Relaxed crystal structures

Ni2Ge3O8 (Cmce), relaxed in r2SCAN+U:
{"group": "Cmce", "cell": {"a": 5.672, "b": 11.606, "c": 8.172}, "sites": [["Ge", "4a", 0, 0, 0], ["Ni", "8e", 0.25, 0.1413, 0.25], ["Ge", "8f", 0, 0.3807, 0.1241], ["O", "8f", 0, 0.2579, 0.24], ["O", "8f", 0, 0.0049, 0.2344], ["O", "16g", 0.2448, 0.1119, 0.0018]]}
